Relaxed structures: Fm-3m Ac(111) on Fm-3m LaH2(111)

1 cell of Ac(111) on 1 of LaH2(111), with [01-1] along [10-1]; the film is strained by −0.1% and −0.1% in the plane and +0.1% along its normal. The learned potential PET-MAD placed the film on the substrate, for up to three pairs of terminations. DFT then relaxed up to 6 Å on each side of the interface, with the rest of the substrate held and the rest of the film rigid, and the same atoms of each slab alone.

The interface (Ac4H8La4), relaxed in r2SCAN+rVV10:
16
Lattice="3.9957 0 0 -1.9978 3.4604 0 0 0 38.4" pbc="T T F"
H -0.004 2.307 7.491
La 1.997 3.458 8.384
H 1.988 1.149 9.103
H -0.001 0.002 10.725
La 2 1.153 11.574
H 0 2.307 12.392
H 1.998 1.153 14.024
La 0.001 2.305 14.834
H -1.997 3.458 15.657
H 0.013 2.288 17.267
La -1.981 3.439 18.086
H 2.008 1.13 18.828
Ac 1.943 1.115 21.337
Ac 1.067 2.865 24.701
Ac 0.994 0.47 27.95
Ac 2.969 1.617 31.044

The strained slab of Fm-3m Ac(111) alone (Ac4), relaxed in r2SCAN+rVV10:
4
Lattice="3.9957 0 0 -1.9978 3.4604 0 0 0 22.4" pbc="T T F"
Ac 1.02 0.439 6.375
Ac 1.076 2.718 9.485
Ac 1.089 0.412 12.767
Ac 3.064 1.559 15.861
